Relaxed point defects in Ca3Al2P4 (C2/c)

Each is one defect in a periodic cell, named by the atoms that it adds and removes. Nearby atoms may have rearranged, and its site needn't be the most stable one. Unless it was free, the lattice is the bulk crystal's, which may come from another functional.

Ca in place of one P atom (Al12Ca19P23, charge +3), loosely relaxed in r2SCAN:
54
Lattice="0 9.8209 0 -6.3937 4.9104 6.4263 12.5534 0 6.5269" pbc="T T T"
Ca -0.24 0.886 1.614
Al 2.714 1.3 2.013
Al 3.75 3.796 2.655
P 1.439 3.166 2.933
P 1.976 9.075 2.923
P 4.836 1.662 3.046
Ca 1.479 6.186 3.038
Ca -1.554 3.606 3.371
P -1.47 6.601 3.382
Ca 4.815 8.552 3.529
P 4.302 5.766 3.72
P -2.029 10.645 3.682
Al -3.764 6.145 3.819
Ca 6.232 3.916 4.933
Ca -0.114 8.837 4.854
Ca 2.66 11.25 4.897
Al 3.636 6.108 5.942
Al -2.654 10.997 5.904
Al 9.91 1.18 5.958
P -4.304 5.706 6.188
P 8.165 5.719 6.184
Ca -1.416 6.153 6.337
P 1.376 6.664 6.339
Ca -4.945 8.563 6.276
P 7.62 1.697 6.374
Ca 7.68 8.519 6.352
P -4.96 11.494 6.37
P 4.717 8.157 6.643
P -1.483 12.973 6.633
P 11.058 3.161 6.72
Ca 1.263 3.905 6.795
Ca 10.989 6.154 6.765
P -2.075 8.946 6.847
P 4.066 3.852 6.861
Al 2.383 8.775 7.045
P 10.465 8.941 6.955
Al -3.773 13.385 7.113
Al 8.76 3.671 7.173
Ca 4.985 10.995 7.301
Ca -0.098 10.714 8.12
Ca 6.187 5.851 8.175
Al 9.882 8.601 9.199
Al 3.604 13.463 9.222
P 1.864 9.014 9.341
P 8.151 4.067 9.44
Ca 1.424 6.247 9.553
P 1.299 13.026 9.627
P 7.596 8.105 9.682
Ca 7.739 11.083 9.77
Ca 4.634 8.494 10.066
P 4.758 11.505 10.104
P 4.208 5.71 10.155
Al 2.412 11.022 10.396
Ca 6.143 13.756 11.446

Ca in place of one P atom (Al12Ca19P23, charge +5), loosely relaxed in r2SCAN:
54
Lattice="0 9.8209 0 -6.3937 4.9104 6.4263 12.5534 0 6.5269" pbc="T T T"
Ca -0.243 0.9 1.624
Al 2.693 1.297 2.02
Al 3.741 3.784 2.621
P 4.853 1.663 2.996
P 1.455 3.148 2.988
Ca 1.456 6.181 2.979
P 1.972 9.095 2.977
Ca -1.569 3.62 3.367
P -1.495 6.611 3.365
Ca 4.796 8.555 3.459
P 4.284 5.759 3.676
P -2.043 10.659 3.677
Al -3.787 6.156 3.813
Ca -0.202 8.788 4.762
Ca 6.215 3.936 4.924
Ca 2.819 11.311 4.898
Al 3.624 6.002 5.851
Al -2.669 11.012 5.894
Al 9.932 1.199 5.952
P 8.153 5.708 6.144
P -4.317 5.713 6.196
P 7.636 1.721 6.314
Ca -1.458 6.154 6.322
P 1.372 6.641 6.284
Ca -4.938 8.569 6.282
Ca 7.737 8.518 6.358
P -4.967 11.507 6.379
P 4.762 8.155 6.524
P -1.494 12.979 6.638
P 11.066 3.177 6.749
P 4.02 3.772 6.828
Ca 1.205 3.941 6.837
Ca 10.986 6.181 6.789
P -2.055 8.963 6.826
P 10.473 8.965 6.946
Al -3.792 13.396 7.13
Al 8.761 3.684 7.173
Al 2.646 8.228 7.322
Ca 5.112 10.993 7.396
Ca 6.205 5.879 8.177
Ca -0.224 10.761 8.152
Al 9.853 8.626 9.18
P 1.84 9.126 9.21
Al 3.598 13.481 9.215
P 8.13 4.082 9.426
P 1.287 13.03 9.622
Ca 1.366 6.199 9.728
P 7.571 8.126 9.662
Ca 7.741 11.111 9.84
P 4.175 5.756 10.107
P 4.764 11.54 10.129
Ca 4.672 8.532 10.222
Al 2.446 11.079 10.392
Ca 6.136 13.794 11.441

Ca in place of one P atom (Al12Ca19P23, charge -1), loosely relaxed in r2SCAN:
54
Lattice="0 9.8209 0 -6.3937 4.9104 6.4263 12.5534 0 6.5269" pbc="T T T"
Ca 0.012 0.873 1.653
Al 3.767 3.666 2.687
P 1.434 3.182 3.098
Ca 1.554 6.134 3.053
P 1.908 9.086 3.116
Ca -1.534 3.66 3.208
P -1.529 6.506 3.172
P 5.092 1.733 3.321
Ca 4.799 8.54 3.445
P 4.328 5.728 3.703
P -2.054 10.594 3.665
Al -3.777 6.063 3.84
Al 2.941 11.093 4.122
Ca -0.263 8.332 4.818
Ca 6.34 3.963 4.87
Ca 0.35 11.17 5.035
Al 10.003 1.239 5.945
Al 3.657 6.174 5.93
Al -2.684 11.01 5.948
P -4.35 5.708 6.101
P 8.265 5.777 6.09
Ca 7.703 8.579 6.199
P 1.334 6.5 6.335
Ca -4.887 8.509 6.331
P 7.694 1.722 6.352
P -4.919 11.547 6.44
Ca 1.586 3.74 6.549
Ca 11.075 6.187 6.636
P 4.685 8.237 6.557
P 11.123 3.216 6.703
Ca 4.706 11.126 6.707
P -1.332 12.912 6.669
Al 2.181 8.836 6.769
P 4.354 4.125 6.943
Ca -1.571 6.018 6.86
P -2.071 8.921 6.868
P 10.525 8.982 6.895
Al 8.819 3.717 7.097
Al -3.799 13.525 7.26
Ca 6.275 5.911 8.112
Ca -0.062 10.708 8.148
Al 9.903 8.548 9.096
Al 3.725 3.723 9.189
P 1.949 9.039 9.214
P 8.159 4.035 9.333
Ca 1.529 6.243 9.447
Ca 7.723 11.063 9.49
P 7.635 8.091 9.646
P 1.406 13.064 9.554
Ca 4.694 8.575 9.802
P 4.829 11.532 9.923
P 4.313 5.777 10.164
Al 2.504 11.049 10.27
Ca 6.25 13.774 11.404

Ca in place of one P atom (Al12Ca19P23, charge -3), loosely relaxed in r2SCAN:
54
Lattice="0 9.8209 0 -6.3937 4.9104 6.4263 12.5534 0 6.5269" pbc="T T T"
Ca 0.138 0.899 1.49
Al -2.571 8.757 2.586
P 1.983 8.724 2.736
Al 3.156 3.591 2.822
Ca 1.326 5.983 3.329
P -1.53 6.723 3.295
P 4.986 1.514 3.375
Ca 4.8 8.419 3.381
P 4.3 5.652 3.613
P -1.917 10.841 3.554
Al 2.661 10.861 3.562
Ca -2.241 3.966 4.056
Ca 0.438 2.667 4.194
Ca 6.239 3.986 4.804
Ca -0.049 8.839 4.797
Al 3.662 6.089 5.807
Al 10.043 1.264 5.863
P -4.221 5.661 5.886
P 1.916 10.74 5.927
Al -2.559 10.931 5.852
P -4.871 11.515 5.961
P 8.302 5.79 6.07
P 7.727 1.719 6.319
P 1.395 6.678 6.317
Ca -4.807 8.557 6.252
Ca 7.778 8.589 6.281
Ca 4.717 11.104 6.369
P 11.188 3.221 6.544
P 4.782 8.146 6.543
P -1.432 12.911 6.716
Ca 1.519 3.808 6.816
Ca -1.461 6.178 6.803
Ca 11.154 6.175 6.787
P 4.339 4.079 6.914
P -2.064 8.923 6.897
P 10.617 9.021 6.864
Al 8.891 3.725 6.993
Al 2.493 8.7 7.022
Al -3.775 13.352 6.995
Ca 6.16 5.985 7.984
Ca -0.097 10.647 8.052
Al 3.749 3.711 9.14
P 8.025 4.215 9.131
P 1.936 9.021 9.291
Ca 7.713 11.191 9.431
P 7.632 8.293 9.483
Ca 1.451 6.225 9.64
P 1.417 13.065 9.619
Ca 4.71 8.604 9.897
P 4.827 11.53 9.869
P 4.28 5.789 10.081
Al 8.694 6.313 10.143
Al 2.532 11.071 10.277
Ca 6.225 13.789 11.264

Ca in place of one P atom (Al12Ca19P23, charge +2, atomic moments summing to 0.3 μB), loosely relaxed in r2SCAN:
54
Lattice="0 9.8209 0 -6.3937 4.9104 6.4263 12.5534 0 6.5269" pbc="T T T"
Ca -0.234 0.886 1.627
Al 2.719 1.298 2.037
Al 3.757 3.797 2.663
P 1.443 3.166 2.929
P 1.973 9.07 2.921
P 4.838 1.658 3.054
Ca 1.489 6.172 3.102
Ca -1.545 3.606 3.392
P -1.477 6.599 3.383
Ca 4.816 8.553 3.531
P 4.328 5.772 3.708
P -2.037 10.647 3.687
Al -3.77 6.145 3.823
Ca 6.233 3.924 4.925
Ca -0.091 8.835 4.876
Ca 2.638 11.222 4.957
Al 3.661 6.112 5.94
Al -2.656 10.992 5.915
Al 9.908 1.185 5.955
P -4.307 5.707 6.19
P 8.17 5.727 6.178
Ca -1.402 6.137 6.346
P 1.372 6.585 6.277
Ca -4.942 8.562 6.294
P 7.622 1.704 6.375
Ca 7.655 8.532 6.355
P -4.964 11.493 6.372
P 4.689 8.213 6.632
P -1.49 12.97 6.632
P 11.062 3.165 6.717
Ca 1.303 3.826 6.799
Ca 10.992 6.161 6.766
P -2.081 8.937 6.848
P 4.101 3.889 6.865
Al 2.311 8.78 6.975
P 10.46 8.947 6.958
Al -3.775 13.385 7.121
Al 8.762 3.678 7.167
Ca 4.949 11.035 7.314
Ca -0.047 10.715 8.069
Ca 6.165 5.859 8.151
Al 9.885 8.603 9.207
Al 3.601 13.462 9.212
P 1.872 9.003 9.32
P 8.153 4.07 9.432
Ca 1.424 6.246 9.516
P 7.595 8.108 9.678
P 1.301 13.041 9.666
Ca 7.731 11.084 9.775
Ca 4.627 8.499 10.04
P 4.756 11.513 10.126
P 4.21 5.712 10.157
Al 2.406 11.016 10.38
Ca 6.143 13.763 11.443

Ca in place of one P atom (Al12Ca19P23, charge +4, atomic moments summing to 0.3 μB), loosely relaxed in r2SCAN:
54
Lattice="0 9.8209 0 -6.3937 4.9104 6.4263 12.5534 0 6.5269" pbc="T T T"
Ca -0.245 0.892 1.626
Al 2.704 1.3 2.02
Al 3.747 3.788 2.644
P 1.975 9.084 2.948
P 4.845 1.66 3.022
P 1.45 3.151 2.977
Ca 1.467 6.186 3.009
Ca -1.563 3.613 3.371
P -1.486 6.609 3.378
Ca 4.813 8.55 3.466
P 4.302 5.763 3.694
P -2.041 10.653 3.684
Al -3.779 6.151 3.818
Ca -0.155 8.825 4.811
Ca 6.221 3.922 4.928
Ca 2.744 11.245 4.909
Al 3.636 6.072 5.893
Al -2.662 11.005 5.904
Al 9.925 1.189 5.959
P -4.316 5.711 6.194
P 8.154 5.719 6.162
P 7.633 1.709 6.334
Ca -1.441 6.154 6.332
P 1.37 6.646 6.3
Ca -4.946 8.568 6.283
Ca 7.705 8.524 6.352
P -4.966 11.5 6.377
P 4.719 8.182 6.572
P -1.491 12.977 6.639
P 11.063 3.17 6.738
P 4.053 3.829 6.848
Ca 1.24 3.907 6.785
Ca 10.986 6.167 6.783
P -2.07 8.952 6.839
P 10.465 8.952 6.954
Al -3.784 13.392 7.121
Al 8.759 3.68 7.169
Al 2.483 8.52 7.154
Ca 5.065 11.012 7.353
Ca -0.142 10.724 8.124
Ca 6.195 5.863 8.177
Al 9.864 8.615 9.193
Al 3.605 13.474 9.218
P 1.86 9.049 9.3
P 8.139 4.074 9.431
Ca 1.404 6.22 9.637
P 1.298 13.024 9.61
P 7.578 8.115 9.669
Ca 7.738 11.094 9.821
P 4.2 5.728 10.139
P 4.76 11.521 10.12
Ca 4.654 8.51 10.152
Al 2.427 11.05 10.391
Ca 6.138 13.773 11.447

Ca in place of one P atom (Al12Ca19P23, charge -2, atomic moments summing to 0.3 μB), loosely relaxed in r2SCAN:
54
Lattice="0 9.8209 0 -6.3937 4.9104 6.4263 12.5534 0 6.5269" pbc="T T T"
Ca 0.117 0.877 1.48
P 1.995 8.735 2.744
Al 3.194 3.615 2.818
Ca 1.346 5.987 3.27
P -1.546 6.708 3.268
P 4.999 1.518 3.395
Ca 4.814 8.433 3.406
P 4.305 5.671 3.62
P -1.898 10.814 3.584
Al 2.679 10.866 3.565
Ca -2.23 3.959 4.027
Ca 0.452 2.668 4.174
Ca 6.244 3.986 4.806
Ca -0.063 8.8 4.807
Al 3.675 6.11 5.816
Al 10.037 1.263 5.866
P -4.227 5.668 5.897
P 1.902 10.733 5.918
Al -2.578 10.933 5.864
P -4.875 11.52 5.984
P 8.297 5.785 6.054
P 7.725 1.723 6.32
P 1.392 6.666 6.325
Ca -4.834 8.556 6.259
Ca 7.776 8.59 6.27
Ca 4.721 11.108 6.388
P 11.177 3.217 6.55
P 4.788 8.154 6.545
P -1.424 12.934 6.696
Ca 1.533 3.804 6.808
Ca 11.14 6.17 6.758
P 4.329 4.089 6.907
Ca -1.494 6.193 6.87
P -2.08 8.926 6.92
P 10.609 9.015 6.864
Al 8.884 3.727 6.994
Al 2.501 8.69 7.01
Al -3.778 13.369 6.992
Ca 6.167 5.985 7.982
Ca -0.095 10.666 8.065
Al 3.752 3.711 9.14
P 8.026 4.212 9.139
Al 9.972 8.739 9.103
P 1.929 9.018 9.267
Ca 7.716 11.184 9.435
P 7.634 8.289 9.481
Ca 1.461 6.221 9.644
P 1.42 13.062 9.605
Ca 4.712 8.604 9.897
P 4.83 11.528 9.855
P 4.291 5.791 10.084
Al 8.684 6.309 10.155
Al 2.534 11.066 10.261
Ca 6.22 13.781 11.266

Ca in place of one Al atom (Al11Ca19P24, charge -1), loosely relaxed in r2SCAN:
54
Lattice="0 9.8209 0 -6.3937 4.9104 6.4263 12.5534 0 6.5269" pbc="T T T"
Ca -0.031 0.943 1.531
Al 3.705 3.757 2.592
Al -2.59 8.617 2.631
P 1.857 8.813 2.72
P 1.307 3.474 2.766
Ca 1.448 6.17 3.061
P 5.043 1.791 3.24
Ca -1.501 3.67 3.358
P -1.482 6.626 3.367
Ca 4.722 8.576 3.378
P -1.957 10.682 3.59
P 4.296 5.762 3.707
Ca 2.47 1.326 3.825
Ca 6.227 3.893 4.892
Ca -0.004 8.852 4.86
Al -2.628 11.048 5.808
Al 9.95 1.206 5.92
Al 3.642 6.113 5.923
P -4.388 5.741 5.995
P 8.229 5.754 6.112
P -4.951 11.503 6.11
Ca 7.721 8.542 6.349
Ca -4.876 8.571 6.268
P 1.863 10.64 6.34
P 7.656 1.678 6.397
P 1.359 6.593 6.365
Ca 1.39 3.618 6.533
P 11.091 3.201 6.618
P -1.516 13.022 6.612
Ca -1.589 6.193 6.651
Ca 11.061 6.176 6.703
P 4.78 8.102 6.66
P -2.057 9.008 6.794
Ca 4.7 11.056 6.786
P 4.222 4.046 6.912
P 10.545 8.968 6.899
Al -3.843 13.465 6.968
Al 8.802 3.688 7.071
Al 2.479 8.579 7.178
Ca 6.218 5.862 8.099
Ca -0.139 10.697 8.175
Al 3.628 3.684 9.162
P 8.196 4.07 9.303
P 1.925 8.935 9.434
Ca 1.429 6.193 9.501
P 7.65 8.136 9.559
Ca 7.747 11.096 9.571
P 1.318 13.042 9.596
P 4.766 11.512 9.888
Ca 4.719 8.534 9.95
P 4.234 5.74 10.127
Al 8.781 6.13 10.294
Al 2.462 11.031 10.308
Ca 6.196 13.767 11.317

Al in place of one P atom (Al13Ca18P23, charge -2), loosely relaxed in r2SCAN:
54
Lattice="0 9.8209 0 -6.3937 4.9104 6.4263 12.5534 0 6.5269" pbc="T T T"
Ca -0.022 0.951 1.617
Al 3.655 3.729 2.694
P 1.963 8.945 2.813
Al 1.227 3.296 3.11
Ca 1.491 6.184 3.128
P 4.909 1.671 3.398
P -1.514 6.647 3.378
Ca 4.76 8.572 3.391
Ca -1.651 3.672 3.486
P -2.068 10.67 3.61
P 4.411 5.788 3.686
Al 2.534 1.256 3.773
Ca -0.03 8.919 4.828
Ca 6.259 3.934 4.864
Al 9.965 1.206 5.912
Al 3.681 6.115 5.878
Al -2.64 11.021 5.864
P -4.397 5.745 5.999
P 8.246 5.752 6.1
P 1.966 10.62 6.071
P -4.952 11.534 6.223
Ca 1.425 3.616 6.256
P 1.385 6.622 6.334
Ca 7.738 8.54 6.333
P 7.67 1.675 6.372
Ca -4.85 8.566 6.416
P 11.081 3.198 6.581
Ca -1.579 6.197 6.624
P 4.818 8.108 6.649
Ca 4.727 11.068 6.571
P -1.529 13.024 6.629
Ca 11.076 6.156 6.758
P 4.264 4.056 6.891
P -1.993 8.998 6.855
P 10.543 8.967 6.919
Al -3.826 13.505 7.018
Al 8.81 3.68 7.063
Al 2.518 8.596 7.088
Ca 6.201 5.874 8.084
Ca -0.069 10.762 8.074
Al 3.644 3.68 9.117
Al 9.905 8.618 9.168
P 8.132 4.08 9.285
P 1.895 8.962 9.327
Ca 1.393 6.167 9.483
P 7.596 8.129 9.542
P 1.347 13.029 9.545
Ca 7.688 11.084 9.575
Ca 4.694 8.543 9.931
P 4.767 11.507 9.873
P 4.218 5.739 10.112
Al 8.737 6.147 10.291
Al 2.467 11.035 10.291
Ca 6.175 13.769 11.337

P in place of one Al atom (Al23Ca36P49, charge +2), relaxed in r2SCAN:
108
Lattice="-12.6314 0 -0.0671 -0.156 0 12.9196 -6.3157 14.7313 -0.0335" pbc="T T T"
Ca -7.826 1.269 0.043
Ca -14.153 6.181 0.117
P -7.753 8.131 0.131
P -14.053 13.057 0.103
P -1.427 3.224 0.187
Ca -7.835 11.091 0.155
P -14.613 8.981 0.349
P -8.313 4.055 0.371
P -8.284 13.893 0.371
Al -10.062 8.604 0.535
Al -16.331 13.575 0.485
Al -3.753 3.698 0.57
Ca -12.682 0.982 1.521
Ca -12.636 10.773 1.55
Ca -6.341 5.887 1.585
Al -8.932 3.725 2.586
Al -15.239 8.576 2.575
Al -8.916 13.495 2.597
P -4.427 4.043 2.801
P -10.692 8.985 2.772
P -16.98 14 2.788
Ca -4.778 1.235 3.033
Ca -11.162 6.231 3.008
P -11.222 13.036 3.025
P -4.918 8.116 3.067
Ca -4.83 11.048 3.081
P -11.171 3.008 3.163
P -14.12 6.566 3.319
P -7.787 11.507 3.344
P -8.011 1.641 3.386
Ca -7.878 8.551 3.385
Ca -14.123 13.396 3.372
Ca -1.619 3.616 3.45
P -2.001 0.817 3.646
P -8.363 5.742 3.608
P -14.652 10.642 3.566
P -10.127 1.155 3.79
Al -3.808 6.109 3.797
Al -10.101 11.037 3.774
Ca -6.393 3.958 4.849
Ca -12.699 8.851 4.796
Ca -6.451 13.709 4.832
Al -15.26 11.008 5.804
P -10.687 0.831 5.876
Al -2.658 1.204 5.876
Al -8.971 6.124 5.855
P -4.428 5.738 6.031
P -10.735 10.655 6.001
P -11.281 6.597 6.249
P -17.582 11.499 6.181
Ca -11.178 13.448 6.238
P -4.971 1.684 6.254
Ca -11.197 3.685 6.314
Ca -4.873 8.531 6.264
P -14.128 13.034 6.508
P -1.528 3.211 6.597
Ca -14.247 6.18 6.586
P -7.838 8.12 6.576
Ca -7.934 11.069 6.648
Ca -7.872 1.271 6.727
P -8.382 4.063 6.849
P -14.688 8.976 6.825
Al -16.422 13.464 6.874
P -8.379 13.89 6.858
Al -3.841 3.685 7.02
Al -10.146 8.6 6.99
Ca -12.786 0.99 7.995
Ca -12.73 10.785 8.031
Ca -6.421 5.887 8.061
Al -8.992 3.705 9.088
Al -15.32 8.604 9.062
Al -8.998 13.515 9.099
P -17.105 13.941 9.072
P -10.772 8.984 9.226
P -4.465 4.068 9.254
P -11.315 3.216 9.435
Ca -11.229 6.202 9.443
Ca -4.905 11.092 9.427
Ca -4.894 1.266 9.51
P -5 8.137 9.529
P -11.309 13.042 9.49
P -7.87 1.691 9.817
Ca -14.295 3.654 9.805
P -14.19 6.601 9.781
P -7.858 11.514 9.818
Ca -14.277 13.456 9.804
Ca -7.96 8.553 9.859
P -2.08 0.846 10.116
P -8.417 5.749 10.088
P -14.746 10.672 10.057
Al -10.185 1.22 10.175
Al -10.177 11.038 10.221
Al -3.869 6.13 10.255
Ca -6.44 3.957 11.282
Ca -12.77 8.851 11.251
Ca -6.436 13.753 11.265
Al -2.719 1.223 12.348
Al -9.039 6.138 12.321
Al -15.356 11.051 12.304
P -10.812 0.855 12.425
Ca -11.265 3.649 12.517
P -4.492 5.753 12.495
P -10.803 10.657 12.454
P -11.349 6.586 12.747
Ca -4.948 8.559 12.721
Ca -11.253 13.456 12.671
P -5.031 1.69 12.763
P -17.648 11.576 12.797

One Ca vacancy (Al24Ca35P48, charge -2), relaxed in r2SCAN:
107
Lattice="-12.6314 0 -0.0671 -0.156 0 12.9196 -6.3157 14.7313 -0.0335" pbc="T T T"
Ca -7.837 1.287 0.134
P -1.446 3.233 0.123
Ca -14.13 6.179 0.128
P -7.746 8.148 0.112
Ca -7.826 11.104 0.133
P -14.067 13.047 0.072
P -14.597 8.986 0.333
P -8.293 13.905 0.348
P -8.258 4.099 0.351
Al -10.059 8.608 0.529
Al -16.381 13.503 0.497
Al -3.741 3.699 0.563
Ca -12.653 0.977 1.525
Ca -12.646 10.809 1.539
Ca -6.333 5.888 1.588
Al -8.923 3.705 2.57
Al -15.225 8.619 2.572
Al -8.912 13.535 2.592
P -17.01 13.906 2.718
P -11.228 3.207 2.803
P -4.358 4.084 2.801
P -10.696 8.995 2.753
Ca -4.833 1.291 3.03
P -4.904 8.146 3.043
Ca -4.827 11.111 3.03
P -11.226 13.062 2.999
Ca -11.149 6.144 3.135
P -7.793 1.708 3.316
P -14.105 6.616 3.306
P -7.79 11.529 3.327
Ca -14.131 3.638 3.423
Ca -7.888 8.551 3.4
Ca -14.212 13.494 3.363
P -2.018 0.85 3.642
P -8.339 5.746 3.616
P -14.638 10.676 3.569
Al -10.129 1.28 3.732
Al -10.101 11.059 3.739
Al -3.779 6.14 3.793
Ca -6.393 3.956 4.823
Ca -12.67 8.879 4.788
Ca -6.354 13.803 4.82
Al -15.266 11.044 5.811
P -10.724 0.873 5.944
Al -2.658 1.254 5.891
Al -9.016 6.063 5.871
P -4.408 5.771 6.022
P -10.718 10.723 5.978
P -11.261 6.691 6.238
Ca -4.868 8.556 6.247
P -17.579 11.505 6.202
Ca -11.176 13.506 6.219
P -4.987 1.694 6.276
Ca -14.168 6.148 6.534
P -14.138 13.045 6.541
Ca -7.975 1.32 6.587
P -1.578 3.255 6.603
P -7.827 8.145 6.55
Ca -7.908 11.12 6.589
P -14.678 8.982 6.797
P -8.341 13.934 6.834
P -8.298 4.095 6.88
Al -10.133 8.647 6.942
Al -16.467 13.558 6.878
Al -3.849 3.701 7.013
Ca -12.625 1.21 7.925
Ca -6.405 5.907 8.037
Ca -12.713 10.814 8.002
Al -15.298 8.612 9.03
Al -9.026 3.699 9.052
Al -8.973 13.54 9.052
P -17.088 13.933 9.127
P -10.758 9.012 9.194
P -4.461 4.096 9.256
Ca -11.199 6.162 9.286
Ca -4.899 1.293 9.464
P -4.977 8.156 9.52
Ca -4.887 11.121 9.457
P -11.29 13.065 9.481
P -11.296 3.252 9.664
P -7.866 1.695 9.805
Ca -14.273 3.66 9.792
P -14.175 6.61 9.761
Ca -7.955 8.567 9.806
P -7.862 11.528 9.797
Ca -14.28 13.481 9.764
P -8.409 5.773 10.048
P -14.703 10.669 10.027
P -2.065 0.862 10.067
Al -10.177 1.231 10.234
Al -3.858 6.145 10.248
Al -10.174 11.056 10.211
Ca -12.735 8.833 11.229
Ca -6.435 13.788 11.233
Ca -6.455 3.96 11.254
Al -2.715 1.236 12.298
Al -9.04 6.146 12.276
Al -15.342 11.043 12.257
P -10.797 0.809 12.449
P -10.797 10.675 12.448
P -4.479 5.76 12.486
P -5.027 1.7 12.735
Ca -11.244 3.638 12.701
P -11.338 6.613 12.73
Ca -4.943 8.558 12.71
P -17.654 11.505 12.657
Ca -11.266 13.479 12.672
